Relaxed structures: P6/mmm VB2(10-11) on R-3m Ba2NF(10-14)

8 cells of VB2(10-11) on 3 of Ba2NF(10-14), with [10-1-2] along [20-2-1]; the film is strained by +1.0% and −0.1% in the plane and +0.0% along its normal. The learned potential PET-MAD placed the film on the substrate, for up to three pairs of terminations. DFT then relaxed up to 6 Å on each side of the interface, with the rest of the substrate held and the rest of the film rigid, and the same atoms of each slab alone.

The interface (96 B, 48 Ba, 24 F, 24 N and 48 V atoms), relaxed in r2SCAN+rVV10:
240
Lattice="0 8.0153 0 -11.9303 0 0 0 0 48" pbc="T T F"
Ba -11.925 0.511 7.436
Ba -7.949 0.511 7.436
Ba -3.972 0.511 7.436
F -9.929 6.34 7.624
F -5.952 6.34 7.624
F -1.975 6.34 7.624
Ba -7.96 4.147 7.662
Ba -3.983 4.147 7.662
Ba -0.006 4.147 7.662
N -9.937 2.205 7.784
N -5.961 2.205 7.784
N -1.984 2.205 7.784
F -11.925 0.23 10.231
F -7.948 0.23 10.231
F -3.972 0.23 10.231
Ba -9.947 2.364 10.326
Ba -5.97 2.364 10.326
Ba -1.993 2.364 10.326
N -7.954 4.272 10.346
N -3.977 4.272 10.346
N 0 4.272 10.346
Ba -9.944 6.12 10.45
Ba -5.967 6.12 10.45
Ba -1.99 6.12 10.45
Ba -7.953 4.276 13.149
Ba -3.977 4.276 13.149
Ba 0 4.276 13.149
F -9.942 2.158 13.23
F -5.965 2.158 13.23
F -1.988 2.158 13.23
N -9.942 6.165 13.23
N -5.965 6.165 13.23
N -1.988 6.165 13.23
Ba -7.953 0.039 13.31
Ba -3.977 0.039 13.31
Ba 0 0.039 13.31
Ba -9.942 6.249 15.972
Ba -5.965 6.249 15.972
Ba -1.988 6.249 15.972
N -7.953 0.123 16.052
N -3.977 0.123 16.052
N 0 0.123 16.052
Ba -9.942 2.012 16.133
Ba -5.965 2.012 16.133
Ba -1.988 2.012 16.133
F -7.953 4.131 16.052
F -3.977 4.131 16.052
F 0 4.131 16.052
Ba -7.953 0.207 18.795
Ba -3.977 0.207 18.795
Ba 0 0.207 18.795
N -9.942 2.096 18.875
N -5.965 2.096 18.875
N -1.988 2.096 18.875
F -9.942 6.104 18.875
F -5.965 6.104 18.875
F -1.988 6.104 18.875
Ba -7.953 3.985 18.956
Ba -3.977 3.985 18.956
Ba 0 3.985 18.956
Ba -9.942 2.18 21.618
Ba -5.965 2.18 21.618
Ba -1.988 2.18 21.618
F -7.953 0.061 21.698
F -3.977 0.061 21.698
F 0 0.061 21.698
N -7.953 4.069 21.698
N -3.977 4.069 21.698
N 0 4.069 21.698
Ba -9.942 5.958 21.778
Ba -5.965 5.958 21.778
Ba -1.988 5.958 21.778
F -10.125 1.99 24.424
F -5.768 1.991 24.423
Ba -3.957 4.14 24.417
Ba -0.015 4.138 24.418
N -1.978 5.982 24.432
Ba -7.951 4.141 24.499
Ba -7.948 7.99 24.48
N -9.822 6.116 24.631
N -6.058 6.117 24.618
Ba -3.946 7.897 24.599
Ba -0.02 7.895 24.604
F -1.978 2.064 24.68
F -7.946 1.905 26.366
F -11.783 3.959 27.042
F -4.116 3.956 27.043
N -3.93 7.972 27.2
N -0.028 7.973 27.207
Ba -1.989 6.041 27.402
Ba -10.129 6.08 27.469
Ba -5.777 6.083 27.464
Ba -1.978 1.774 27.552
Ba -10.236 1.86 27.578
Ba -5.657 1.853 27.577
N -7.925 7.504 29.149
B -7.925 6.316 30.002
B -3.462 2.417 30.225
B -0.456 2.417 30.223
B -9.401 2.444 30.278
B -6.446 2.445 30.281
B -10.886 6.406 30.273
B -4.962 6.404 30.269
B -1.959 6.421 30.275
V -9.343 0.046 30.605
V -6.504 0.046 30.607
V -3.484 0.05 30.57
V -0.435 0.05 30.568
V -7.924 4.081 30.646
B -3.455 5.774 30.623
B -0.462 5.774 30.621
B -10.886 1.773 30.673
B -7.924 1.839 30.748
B -4.962 1.772 30.673
B -1.959 1.78 30.664
V -10.917 4.064 30.668
V -4.931 4.064 30.667
V -1.958 4.068 30.668
B -9.414 5.765 30.726
B -6.434 5.765 30.725
B -10.909 0.699 32.129
B -7.924 0.701 32.143
B -4.939 0.7 32.13
B -1.959 0.685 32.103
B -3.449 4.718 32.144
B -0.469 4.718 32.145
B -9.41 4.713 32.153
B -6.437 4.713 32.152
V -9.424 2.407 32.522
V -6.424 2.408 32.523
V -3.451 2.401 32.492
V -0.466 2.401 32.492
V -10.897 6.432 32.499
V -7.924 6.423 32.467
V -4.951 6.432 32.498
V -1.959 6.432 32.493
B -9.418 0.124 32.802
B -6.43 0.124 32.802
B -3.449 0.12 32.787
B -0.468 0.12 32.787
B -10.909 4.13 32.806
B -7.924 4.12 32.801
B -4.938 4.13 32.805
B -1.959 4.13 32.801
B -10.91 2.999 34.114
B -7.924 3 34.116
B -4.938 2.999 34.114
B -1.959 2.994 34.105
B -9.411 7.003 34.105
B -6.437 7.002 34.105
B -3.449 7.009 34.108
B -0.469 7.009 34.108
V -10.912 0.712 34.446
V -7.924 0.717 34.448
V -4.936 0.712 34.446
V -1.959 0.711 34.445
V -9.414 4.721 34.452
V -6.433 4.721 34.452
V -3.45 4.721 34.45
V -0.467 4.721 34.45
B -9.415 2.433 34.761
B -6.432 2.433 34.761
B -3.45 2.433 34.761
B -0.467 2.433 34.761
B -10.906 6.441 34.761
B -7.924 6.441 34.761
B -4.941 6.441 34.761
B -1.959 6.441 34.761
B -9.415 1.298 36.069
B -6.432 1.298 36.069
B -3.45 1.298 36.069
B -0.467 1.298 36.069
B -10.906 5.306 36.069
B -7.924 5.306 36.069
B -4.941 5.306 36.069
B -1.959 5.306 36.069
V -10.906 3.018 36.396
V -7.924 3.018 36.396
V -4.941 3.018 36.396
V -1.959 3.018 36.396
V -9.415 7.026 36.396
V -6.432 7.026 36.396
V -3.45 7.026 36.396
V -0.467 7.026 36.396
B -10.907 0.74 36.716
B -7.924 0.74 36.716
B -4.942 0.74 36.716
B -1.959 0.74 36.716
B -9.415 4.748 36.716
B -6.433 4.748 36.716
B -3.45 4.748 36.716
B -0.468 4.748 36.716
B -9.415 3.621 38.026
B -6.432 3.621 38.026
B -3.45 3.621 38.026
B -0.467 3.621 38.026
B -10.906 7.628 38.026
B -7.924 7.628 38.026
B -4.941 7.628 38.026
B -1.958 7.628 38.026
V -9.414 1.335 38.318
V -6.432 1.335 38.318
V -3.449 1.335 38.318
V -0.466 1.335 38.318
V -10.905 5.342 38.318
V -7.923 5.342 38.318
V -4.94 5.342 38.318
V -1.958 5.342 38.318
B -10.906 3.05 38.688
B -7.923 3.05 38.688
B -4.941 3.05 38.688
B -1.958 3.05 38.688
B -9.415 7.057 38.688
B -6.432 7.057 38.688
B -3.45 7.057 38.688
B -0.467 7.057 38.688
B -10.906 1.982 40.18
B -7.923 1.982 40.18
B -4.941 1.982 40.18
B -1.958 1.982 40.18
V -9.415 3.717 40.188
V -6.433 3.717 40.188
V -3.45 3.717 40.188
V -0.467 3.717 40.188
B -9.415 5.989 40.18
B -6.432 5.989 40.18
B -3.449 5.989 40.18
B -0.467 5.989 40.18
V -10.906 7.725 40.188
V -7.924 7.725 40.188
V -4.941 7.725 40.188
V -1.959 7.725 40.188
B -9.414 1.337 40.605
B -6.431 1.337 40.605
B -3.449 1.337 40.605
B -0.466 1.337 40.605
B -10.905 5.344 40.605
B -7.923 5.344 40.605
B -4.94 5.344 40.605
B -1.958 5.344 40.605

The strained slab of P6/mmm VB2(10-11) alone (96 B and 48 V atoms), relaxed in r2SCAN+rVV10:
144
Lattice="0 8.0153 0 -11.9303 0 0 0 0 24" pbc="T T F"
B -9.407 2.352 6.816
B -6.425 2.352 6.816
B -3.442 2.352 6.816
B -0.459 2.352 6.816
B -10.898 6.359 6.816
B -7.916 6.359 6.816
B -4.933 6.359 6.816
B -1.951 6.359 6.816
B -10.898 1.713 7.199
B -7.916 1.713 7.199
B -4.933 1.713 7.199
B -1.951 1.713 7.199
V -10.898 3.998 7.22
V -7.916 3.998 7.22
V -4.933 3.998 7.22
V -1.951 3.998 7.22
B -9.407 5.721 7.199
B -6.425 5.721 7.199
B -3.442 5.721 7.199
B -0.459 5.721 7.199
V -9.407 8.005 7.22
V -6.425 8.005 7.22
V -3.442 8.005 7.22
V -0.459 8.005 7.22
B -10.898 0.652 8.709
B -7.916 0.652 8.709
B -4.933 0.652 8.709
B -1.951 0.652 8.709
B -9.407 4.66 8.709
B -6.425 4.66 8.709
B -3.442 4.66 8.709
B -0.459 4.66 8.709
V -9.407 2.36 9.084
V -6.424 2.36 9.083
V -3.442 2.36 9.083
V -0.459 2.36 9.084
V -10.898 6.367 9.084
V -7.916 6.367 9.083
V -4.933 6.367 9.083
V -1.951 6.367 9.083
B -9.407 0.073 9.384
B -6.424 0.073 9.384
B -3.442 0.073 9.384
B -0.459 0.073 9.384
B -10.898 4.08 9.384
B -7.916 4.08 9.384
B -4.933 4.08 9.384
B -1.951 4.08 9.384
B -10.898 2.948 10.689
B -7.916 2.948 10.689
B -4.933 2.948 10.689
B -1.951 2.948 10.689
B -9.407 6.955 10.689
B -6.424 6.955 10.689
B -3.442 6.955 10.689
B -0.459 6.955 10.689
V -10.898 0.66 11.027
V -7.916 0.66 11.027
V -4.933 0.66 11.027
V -1.951 0.66 11.027
V -9.407 4.668 11.027
V -6.424 4.668 11.027
V -3.442 4.668 11.027
V -0.459 4.668 11.027
B -9.407 2.383 11.341
B -6.424 2.383 11.341
B -3.442 2.383 11.341
B -0.459 2.383 11.341
B -10.898 6.39 11.341
B -7.916 6.39 11.341
B -4.933 6.39 11.341
B -1.951 6.39 11.341
B -9.407 1.248 12.649
B -6.424 1.248 12.649
B -3.442 1.248 12.649
B -0.459 1.248 12.649
B -10.898 5.255 12.649
B -7.916 5.255 12.649
B -4.933 5.255 12.649
B -1.951 5.255 12.649
V -10.898 2.967 12.976
V -7.916 2.967 12.976
V -4.933 2.967 12.976
V -1.951 2.967 12.976
V -9.407 6.975 12.976
V -6.424 6.975 12.976
V -3.442 6.975 12.976
V -0.459 6.975 12.976
B -10.899 0.69 13.296
B -7.916 0.69 13.296
B -4.934 0.69 13.296
B -1.951 0.69 13.296
B -9.408 4.697 13.296
B -6.425 4.697 13.296
B -3.442 4.697 13.296
B -0.46 4.697 13.296
B -9.407 3.57 14.606
B -6.424 3.57 14.606
B -3.442 3.57 14.606
B -0.459 3.57 14.606
B -10.898 7.578 14.606
B -7.916 7.578 14.606
B -4.933 7.578 14.606
B -1.951 7.578 14.606
V -9.406 1.284 14.897
V -6.424 1.284 14.897
V -3.441 1.284 14.897
V -0.458 1.284 14.897
V -10.898 5.292 14.897
V -7.915 5.292 14.897
V -4.932 5.292 14.897
V -1.95 5.292 14.897
B -10.898 2.999 15.268
B -7.916 2.999 15.268
B -4.933 2.999 15.268
B -1.95 2.999 15.268
B -9.407 7.007 15.268
B -6.424 7.007 15.268
B -3.442 7.007 15.268
B -0.459 7.007 15.268
B -10.898 1.931 16.759
B -7.915 1.931 16.759
B -4.933 1.931 16.759
B -1.95 1.931 16.759
V -9.407 3.666 16.768
V -6.425 3.666 16.768
V -3.442 3.666 16.768
V -0.46 3.666 16.768
B -9.407 5.938 16.759
B -6.424 5.938 16.759
B -3.441 5.938 16.759
B -0.459 5.938 16.759
V -10.899 7.674 16.768
V -7.916 7.674 16.768
V -4.933 7.674 16.768
V -1.951 7.674 16.768
B -9.406 1.286 17.184
B -6.423 1.286 17.184
B -3.441 1.286 17.184
B -0.458 1.286 17.184
B -10.897 5.293 17.184
B -7.915 5.293 17.184
B -4.932 5.293 17.184
B -1.95 5.293 17.184
